Relaxed structures: P3221 SiO2(10-11) on C2/c LaNbO4(110)

2 cells of SiO2(10-11) on 2 of LaNbO4(110), with [2-1-1-3] along [1-12]; the film is strained by +4.0% and −4.7% in the plane and −0.2% along its normal. The learned potential PET-MAD placed the film on the substrate, for up to three pairs of terminations. DFT then relaxed up to 6 Å on each side of the interface, with the rest of the substrate held and the rest of the film rigid, and the same atoms of each slab alone.

The interface (16 La, 16 Nb, 136 O and 36 Si atoms), relaxed in r2SCAN+rVV10:
204
Lattice="2.8004 6.3679 0 -7.5848 6.3679 0 0 0 53.76" pbc="T T F"
O -3.482 6.423 7.38
O 1.711 6.423 7.38
La -5.044 4.524 7.703
La 0.149 4.524 7.703
O 0.99 2.34 8.015
O -1.402 8.708 8.015
O -1.544 2.993 8.306
O -3.937 9.361 8.306
Nb -0.122 0.952 8.643
Nb -2.514 7.32 8.643
O -6.369 5.997 8.959
O -1.177 5.997 8.959
O -3.864 4.521 9.613
O 1.329 4.521 9.613
Nb -2.648 3.083 9.827
Nb -5.04 9.451 9.827
O -1.185 1.132 10.23
O -3.577 7.5 10.23
O -6.108 8.195 10.779
O -0.916 8.195 10.779
O -1.468 3.812 11.056
O -3.86 10.18 11.056
La -5.277 5.913 11.178
La -0.085 5.913 11.178
La -0.277 2.206 12.455
O -4.051 4.269 12.532
O 1.142 4.269 12.532
La -2.67 8.574 12.455
O -6.932 6.265 12.962
O -1.739 6.265 12.962
O -4.335 6.932 13.285
O 0.857 6.932 13.285
Nb -2.874 4.959 13.786
Nb -5.266 11.327 13.786
O -1.697 3.548 14.024
O -4.089 9.916 14.024
O 0.938 2.141 14.581
O -1.454 8.509 14.581
Nb -5.47 7.098 14.819
Nb -0.278 7.098 14.819
O -4.008 5.125 15.321
O 1.184 5.125 15.321
O -6.605 5.792 15.643
O -1.412 5.792 15.643
O -4.293 7.788 16.073
O 0.899 7.788 16.073
La -0.482 3.483 16.15
La -2.874 9.851 16.15
La -3.078 6.162 17.445
La 2.115 6.163 17.445
O 0.734 1.858 17.522
O -1.658 8.226 17.522
O -2.147 3.853 17.952
O -4.54 10.221 17.952
O -4.744 4.52 18.274
O 0.449 4.52 18.274
Nb -5.674 8.916 18.776
Nb -0.482 8.916 18.776
O -4.497 7.505 19.014
O 0.695 7.505 19.014
O -7.055 6.097 19.571
O -1.863 6.097 19.571
Nb -0.686 4.686 19.809
Nb -3.078 11.054 19.809
O 0.776 2.714 20.31
O -1.616 9.082 20.31
O -1.82 3.381 20.633
O -4.212 9.749 20.633
La -0.86 1.066 21.129
O -4.702 5.376 21.063
O 0.491 5.376 21.063
La -3.315 7.463 21.141
La -5.867 10.126 22.432
La -3.469 3.72 22.453
O -4.455 12.092 22.456
O -5.244 7.731 22.558
O -2.252 5.866 22.78
O 0.094 7.84 22.766
O -0.162 2.373 23.121
O -2.451 8.586 23.523
Nb -5.968 6.388 23.649
Nb -1.03 6.782 23.81
O -4.81 4.983 23.985
O 0.239 5.45 24.153
O -4.63 10.008 24.677
O -2.268 3.422 24.781
Nb -0.781 2.204 24.872
O -7.35 6.721 24.97
O -4.508 7.244 25.089
Nb -3.435 8.721 25.246
O -1.86 7.147 25.503
O 0.47 3.018 25.8
La -3.175 5.215 25.926
La 1.49 5.081 26.06
O 0.933 7.472 26.308
O -2.503 10.29 26.521
O -0.86 5.065 27.259
O -4.158 8.458 27.314
Si 0.807 7.891 27.862
Si -2.831 10.964 27.945
O -4.578 5.882 27.958
O -4.383 11.487 28.136
O -0.849 2.579 28.197
O -0.678 8.428 28.192
Si -0.649 4.138 28.533
Si -4.319 7.433 28.515
O 1.202 6.649 28.824
O 0.92 4.187 29.102
O -2.461 10.069 29.233
Si 2.027 5.36 29.283
O -2.893 7.449 29.351
Si -1.76 8.618 29.383
O -5.552 7.589 29.583
O -1.772 4.395 29.684
O -4.872 11.868 30.731
O -0.962 8.647 30.79
Si -5.713 8.129 31.099
Si -1.914 4.932 31.183
O -4.655 9.342 31.208
O -0.806 6.098 31.299
O 0.341 2.182 31.425
O -3.441 5.37 31.463
Si -0.67 7.554 31.94
Si -4.507 10.778 31.894
O -5.265 7.086 32.249
O -1.5 3.863 32.317
O 0.839 7.698 32.507
O -3.002 10.95 32.454
Si -0.785 2.452 32.559
Si -4.587 5.664 32.556
O 1.948 4.5 33.047
O -1.844 7.684 33.047
O -0.128 2.479 34.039
O -3.92 5.663 34.039
Si 1.751 5.143 34.513
Si -2.041 8.327 34.513
O -0.952 9.508 34.583
O -4.744 12.692 34.583
O 0.225 5.625 34.757
O -3.567 8.809 34.757
Si 0.184 1.418 35.22
Si -3.608 4.602 35.22
O -1.643 7.29 35.676
O -5.435 10.474 35.676
O -2.097 4.762 35.776
O -5.889 7.946 35.776
Si -0.917 5.874 35.886
Si -4.709 9.058 35.886
O -0.96 1.543 36.36
O -4.752 4.727 36.36
O -0.236 5.89 37.352
O -4.028 9.074 37.352
Si -1.157 2.186 37.827
Si -4.949 5.37 37.827
O -0.068 3.366 37.897
O -3.86 6.55 37.897
O -2.683 2.668 38.071
O -6.475 5.851 38.071
Si 0.076 4.829 38.534
Si -3.716 8.012 38.534
O -0.759 1.149 38.99
O -4.551 4.333 38.99
O 1.588 4.989 39.09
O -2.204 8.173 39.09
Si -1.025 9.285 39.2
Si -4.817 12.469 39.2
O -1.068 4.953 39.674
O -4.86 8.137 39.674
O -3.144 2.932 40.666
O -6.936 6.116 40.666
Si -1.265 5.596 41.14
Si -5.057 8.78 41.14
O -0.176 6.777 41.21
O -3.968 9.961 41.21
O 1.006 2.881 41.415
O -2.787 6.065 41.415
Si -0.01 8.239 41.832
Si -3.803 11.423 41.832
O -0.836 4.571 42.31
O -4.628 7.755 42.31
O -1.32 2.042 42.429
O -5.113 5.226 42.429
Si -0.121 3.148 42.562
Si -3.914 6.332 42.562
O -1.156 8.288 42.993
O -4.948 11.472 42.993
O 0.554 3.183 44.026
O -3.238 6.367 44.026
Si 2.443 5.816 44.423
Si -1.35 9 44.423
O -3.194 3.876 44.455
O -6.986 7.06 44.455
O 0.854 6.105 44.682
O -2.938 9.289 44.682
Si 0.566 2.104 45.308
Si -3.227 5.288 45.308
Si -0.528 6.414 45.329
Si -4.321 9.598 45.329
O -0.934 7.911 45.573
O -4.726 11.095 45.573
O -1.562 5.338 45.74
O -5.354 8.522 45.74
O -0.483 2.222 46.41
O -4.275 5.406 46.41

The strained slab of P3221 SiO2(10-11) alone (72 O and 36 Si atoms), relaxed in r2SCAN+rVV10:
108
Lattice="2.8004 6.3679 0 -7.5848 6.3679 0 0 0 32" pbc="T T F"
O -1.144 6.239 6.283
O -4.935 9.422 6.283
O -0.738 3.497 6.7
O -4.529 6.68 6.699
Si -0.374 5.069 6.856
Si -4.166 8.252 6.855
O -3.287 2.925 7.347
O -7.079 6.109 7.347
Si -1.747 2.901 7.818
O 0.897 5.216 7.819
Si -5.54 6.085 7.818
O -2.895 8.399 7.818
O -1.32 1.425 8.322
O -5.112 4.608 8.322
Si 2.022 6.256 8.318
Si -1.77 9.44 8.318
O -1.653 4.081 8.963
O -5.446 7.265 8.963
O 2.495 5.804 9.815
O -1.297 8.988 9.815
O -0.918 6.356 10.043
O -4.711 9.54 10.043
Si -1.84 5.037 10.255
Si -5.633 8.221 10.255
O 0.408 2.285 10.498
O -3.384 5.469 10.498
Si -0.805 7.791 10.794
Si -4.598 10.975 10.794
O 0.726 8.043 11.295
O -3.067 11.227 11.295
O -1.276 4.163 11.494
O -5.068 7.347 11.494
Si -0.773 2.625 11.566
Si -4.565 5.809 11.566
O 1.955 4.494 12.044
O -1.838 7.678 12.044
O -0.121 2.473 13.036
O -3.914 5.657 13.036
Si 1.758 5.137 13.51
Si -2.035 8.321 13.51
O -0.945 9.502 13.58
O -4.738 12.685 13.58
O 0.232 5.619 13.755
O -3.56 8.803 13.755
Si 0.191 1.412 14.217
Si -3.602 4.596 14.217
O -1.637 7.284 14.673
O -5.429 10.468 14.673
O -2.09 4.756 14.774
O -5.882 7.94 14.774
Si -0.91 5.868 14.884
Si -4.703 9.052 14.884
O -0.953 1.536 15.357
O -4.746 4.72 15.357
O -0.229 5.883 16.349
O -4.022 9.067 16.349
Si -1.151 2.179 16.824
Si -4.943 5.363 16.824
O -0.061 3.36 16.894
O -3.854 6.544 16.894
O -2.676 2.661 17.068
O -6.469 5.845 17.068
Si 0.083 4.822 17.531
Si -3.71 8.006 17.531
O -0.752 1.143 17.987
O -4.545 4.327 17.987
O 1.595 4.982 18.087
O -2.198 8.166 18.087
Si -1.018 9.278 18.197
Si -4.81 12.462 18.197
O -1.061 4.947 18.671
O -4.854 8.131 18.671
O -3.137 2.926 19.663
O -6.93 6.11 19.663
Si -1.258 5.59 20.137
Si -5.051 8.774 20.137
O -0.169 6.771 20.207
O -3.961 9.955 20.207
O 1.012 2.875 20.412
O -2.78 6.059 20.412
Si -0.004 8.233 20.829
Si -3.796 11.417 20.829
O -0.829 4.565 21.307
O -4.622 7.749 21.307
O -1.314 2.036 21.427
O -5.106 5.22 21.427
Si -0.115 3.142 21.559
Si -3.907 6.326 21.559
O -1.149 8.282 21.99
O -4.942 11.466 21.99
O 0.561 3.177 23.023
O -3.231 6.361 23.023
Si 2.449 5.81 23.42
Si -1.343 8.993 23.42
O -3.187 3.87 23.452
O -6.98 7.054 23.452
O 0.861 6.099 23.679
O -2.932 9.283 23.679
Si 0.572 2.098 24.305
Si -3.22 5.282 24.305
Si -0.522 6.408 24.326
Si -4.314 9.592 24.326
O -0.927 7.905 24.57
O -4.719 11.089 24.57
O -1.555 5.331 24.737
O -5.348 8.515 24.737
O -0.476 2.215 25.407
O -4.269 5.399 25.407

The interface (16 La, 16 Nb, 136 O and 36 Si atoms), relaxed in r2SCAN+rVV10:
204
Lattice="2.8004 6.3679 0 -7.5848 6.3679 0 0 0 56" pbc="T T F"
O -3.482 6.423 7.224
O 1.711 6.423 7.224
La -5.044 4.524 7.548
La 0.149 4.524 7.548
O 0.99 2.34 7.86
O -1.402 8.708 7.86
O -1.544 2.993 8.151
O -3.937 9.361 8.151
Nb -0.122 0.952 8.487
Nb -2.514 7.32 8.487
O -6.369 5.997 8.803
O -1.177 5.997 8.803
O -3.864 4.521 9.457
O 1.329 4.521 9.457
Nb -2.648 3.083 9.671
Nb -5.04 9.451 9.671
O -1.185 1.132 10.075
O -3.577 7.5 10.075
O -6.108 8.195 10.624
O -0.916 8.195 10.624
O -1.468 3.812 10.9
O -3.86 10.18 10.9
La -5.277 5.913 11.023
La -0.085 5.913 11.023
La -0.277 2.206 12.3
La -2.67 8.574 12.3
O -4.051 4.269 12.377
O 1.142 4.269 12.377
O -6.932 6.265 12.807
O -1.739 6.265 12.807
O -4.335 6.932 13.129
O 0.857 6.932 13.129
Nb -2.874 4.959 13.631
Nb -5.266 11.327 13.631
O -1.697 3.548 13.869
O -4.089 9.916 13.869
O 0.938 2.141 14.426
O -1.454 8.509 14.426
Nb -5.47 7.098 14.664
Nb -0.278 7.098 14.664
O -4.008 5.125 15.165
O 1.184 5.125 15.165
O -6.605 5.792 15.488
O -1.412 5.792 15.488
O -4.293 7.788 15.918
O 0.899 7.788 15.918
La -0.482 3.483 15.995
La -2.874 9.851 15.995
La -3.078 6.162 17.29
La 2.115 6.163 17.29
O 0.734 1.858 17.366
O -1.658 8.226 17.366
O -2.147 3.853 17.797
O -4.54 10.221 17.797
O -4.744 4.52 18.119
O 0.449 4.52 18.119
Nb -5.674 8.916 18.62
Nb -0.482 8.916 18.62
O -4.497 7.505 18.858
O 0.695 7.505 18.858
O -7.055 6.097 19.415
O -1.863 6.097 19.415
Nb -0.686 4.686 19.654
Nb -3.078 11.054 19.654
O 0.776 2.714 20.155
O -1.616 9.082 20.155
O -1.82 3.381 20.477
O -4.212 9.749 20.477
O -4.702 5.376 20.907
O 0.491 5.376 20.907
La -0.896 1.085 21.005
La -3.275 7.444 21.001
La -3.478 3.739 22.291
La -5.879 10.13 22.291
O -2.13 5.822 22.447
O -4.508 12.21 22.428
O 0.096 7.79 22.614
O -5.058 7.799 22.665
O -0.061 2.269 23.164
O -2.417 8.544 23.186
Nb -6.066 6.542 23.642
Nb -0.906 6.569 23.656
O -4.988 5.031 23.855
O 0.229 5.098 23.854
O -2.395 3.601 24.54
O -4.797 9.971 24.533
Nb -1.006 2.31 24.815
Nb -3.465 8.621 24.782
O -2.117 6.737 25.146
O -7.312 6.816 25.071
O -4.668 7.21 25.348
O 0.539 7.288 25.32
La -3.744 5.003 25.867
La 1.495 5.126 25.865
O -0.086 3.199 26.114
O -2.527 9.47 26.07
O 2.235 6.113 27.947
O -3.776 4.35 28.218
Si -3.849 3.25 29.323
O -2.056 8.285 29.257
Si -0.062 0.078 29.364
O -2.371 2.647 29.691
O -6.206 5.776 29.75
O 0.028 1.6 30.01
Si -2.325 6.872 29.974
O 1.57 5.929 30.463
Si -1.095 2.562 30.615
O -3.822 6.632 30.619
O -4.382 3.985 30.712
Si -4.995 5.471 30.74
O -0.271 3.99 30.783
Si 1.098 4.657 31.208
O -1.237 6.77 31.266
O -5.212 10.105 31.543
O -1.649 2.265 32.171
O -5.645 5.49 32.262
O -2.157 4.791 32.721
Si -1.135 6.006 32.657
O 0.527 5.353 32.837
O -5.959 8.041 32.78
Si -4.847 9.191 32.824
O -3.322 8.685 32.975
Si -2.193 3.287 33.298
Si -6.039 6.553 33.364
O -1.438 6.958 33.921
O -0.901 9.441 33.866
O -4.771 12.714 33.908
Si 1.691 5.224 34.131
Si -2.142 8.426 34.069
O -5.227 10.139 34.098
O -1.135 3.321 34.543
O -4.927 6.505 34.543
O 0.942 5.342 35.535
O -2.851 8.526 35.535
Si -0.938 2.678 36.009
Si -4.73 5.862 36.009
O 0.773 7.865 36.079
O -3.019 11.049 36.079
O 0.588 2.196 36.254
O -3.204 5.38 36.254
Si 0.629 6.403 36.716
Si -3.163 9.587 36.716
O -1.336 3.715 37.172
O -5.128 6.899 37.172
O -0.882 6.243 37.273
O -4.675 9.427 37.273
Si -2.062 5.131 37.383
Si -5.854 8.315 37.383
O 1.774 6.278 37.856
O -2.019 9.462 37.856
O -2.743 5.115 38.849
O -6.535 8.299 38.849
Si 1.97 5.635 39.323
Si -1.822 8.819 39.323
O 0.881 4.455 39.393
O -2.911 7.638 39.393
O -0.296 8.337 39.567
O -4.088 11.521 39.567
Si 0.737 2.993 40.03
Si -3.055 6.176 40.03
O 1.572 6.672 40.486
O -2.22 9.856 40.486
O -0.774 2.832 40.586
O -4.567 6.016 40.586
Si -1.954 1.72 40.696
Si -5.747 4.904 40.696
O -1.911 6.052 41.17
O -5.703 9.236 41.17
O 0.165 8.073 42.162
O -3.627 11.257 42.162
Si -1.714 5.409 42.636
Si -5.506 8.592 42.636
O -2.803 4.228 42.706
O -6.596 7.412 42.706
O -0.188 4.904 42.86
O -3.981 8.088 42.86
Si -2.939 2.764 43.342
Si -6.731 5.948 43.342
O -2.064 6.453 43.849
O -5.856 9.637 43.849
O 2.126 5.804 43.878
O -1.666 8.988 43.878
Si 0.97 4.696 43.962
Si -2.822 7.88 43.962
O -1.823 2.561 44.469
O -5.615 5.744 44.469
O 0.214 4.771 45.428
O -3.578 7.955 45.428
O 0.039 1.569 46
Si -1.468 2.108 45.984
O -3.754 4.753 46
Si -5.26 5.292 45.984
Si -0.444 5.89 46.337
O 0.25 7.269 46.298
Si -4.236 9.074 46.337
O -3.542 10.453 46.298
O -1.822 3.264 47.005
O -5.615 6.448 47.005
O -1.692 5.744 47.237
O -5.484 8.928 47.237
Si -2.862 4.468 47.397
Si -6.655 7.652 47.397
O 0.086 1.264 48.663
O -3.706 4.448 48.663

The strained slab of P3221 SiO2(10-11) alone (72 O and 36 Si atoms), relaxed in r2SCAN+rVV10:
108
Lattice="2.8004 6.3679 0 -7.5848 6.3679 0 0 0 33.6" pbc="T T F"
O -0.292 1.431 7.577
O -4.076 4.615 7.569
O -2.185 8.314 7.845
O 1.605 5.13 7.855
O -2.446 2.462 8.184
O -6.238 5.649 8.175
Si 2.728 6.36 8.239
Si -1.064 9.544 8.233
Si 1.309 4.008 8.914
Si -2.484 7.194 8.905
Si -1.139 2.03 9.098
Si -4.931 5.218 9.09
O -0.086 3.391 9.171
O -3.882 6.582 9.156
O -1.207 6.725 9.714
O 2.153 6.875 9.684
O -4.995 9.911 9.718
O -1.649 10.061 9.674
O -1.9 2.325 10.609
O -5.687 5.516 10.602
O -2.145 4.866 11.147
Si -1.025 5.998 11.194
O -5.937 8.053 11.151
Si -4.816 9.183 11.197
O 0.491 5.446 11.356
O -3.3 8.63 11.356
Si -2.256 3.368 11.749
Si -6.047 6.552 11.747
O -1.411 7.051 12.339
O -5.202 10.236 12.341
O -3.749 3.212 12.392
O -7.539 6.395 12.391
Si 1.665 5.309 12.507
Si -2.127 8.492 12.507
O -1.147 3.348 12.949
O -4.939 6.532 12.949
O 0.929 5.369 13.941
O -2.863 8.553 13.941
Si -0.95 2.705 14.415
Si -4.742 5.889 14.415
O 0.761 7.892 14.485
O -3.031 11.076 14.485
O 0.576 2.223 14.66
O -3.217 5.407 14.66
Si 0.617 6.43 15.123
Si -3.175 9.614 15.123
O -1.348 3.742 15.578
O -5.141 6.926 15.578
O -0.895 6.27 15.679
O -4.687 9.454 15.679
Si -2.075 5.158 15.789
Si -5.867 8.342 15.789
O 1.761 6.306 16.263
O -2.031 9.489 16.263
O -2.756 5.143 17.255
O -6.548 8.326 17.255
Si 1.958 5.663 17.729
Si -1.834 8.846 17.729
O 0.869 4.482 17.799
O -2.924 7.666 17.799
O -0.308 8.365 17.974
O -4.101 11.549 17.974
Si 0.725 3.02 18.436
Si -3.067 6.204 18.436
O 1.56 6.699 18.892
O -2.232 9.883 18.892
O -0.787 2.86 18.993
O -4.579 6.044 18.993
Si -1.967 1.747 19.103
Si -5.759 4.931 19.103
O -1.923 6.079 19.576
O -5.716 9.263 19.576
O 0.153 8.1 20.569
O -3.64 11.284 20.569
Si -1.726 5.436 21.043
Si -5.519 8.62 21.043
O -2.816 4.255 21.113
O -6.608 7.439 21.113
O -0.201 4.931 21.266
O -3.993 8.115 21.266
Si -2.951 2.791 21.748
Si -6.744 5.975 21.748
O 2.114 5.831 22.285
O -2.076 6.481 22.255
O -1.678 9.015 22.285
O -5.869 9.665 22.255
Si 0.957 4.723 22.368
Si -2.835 7.907 22.368
O -1.835 2.588 22.875
O -5.628 5.772 22.875
O 0.202 4.798 23.834
O -3.59 7.982 23.834
O 0.026 1.596 24.406
Si -1.48 2.135 24.391
O -3.766 4.78 24.406
Si -5.273 5.319 24.391
Si -0.456 5.917 24.744
O 0.238 7.296 24.704
Si -4.249 9.101 24.744
O -3.554 10.48 24.704
O -1.835 3.291 25.412
O -5.627 6.475 25.412
O -1.704 5.771 25.643
O -5.496 8.955 25.643
Si -2.875 4.495 25.803
Si -6.667 7.679 25.803
O 0.074 1.292 27.07
O -3.718 4.475 27.07
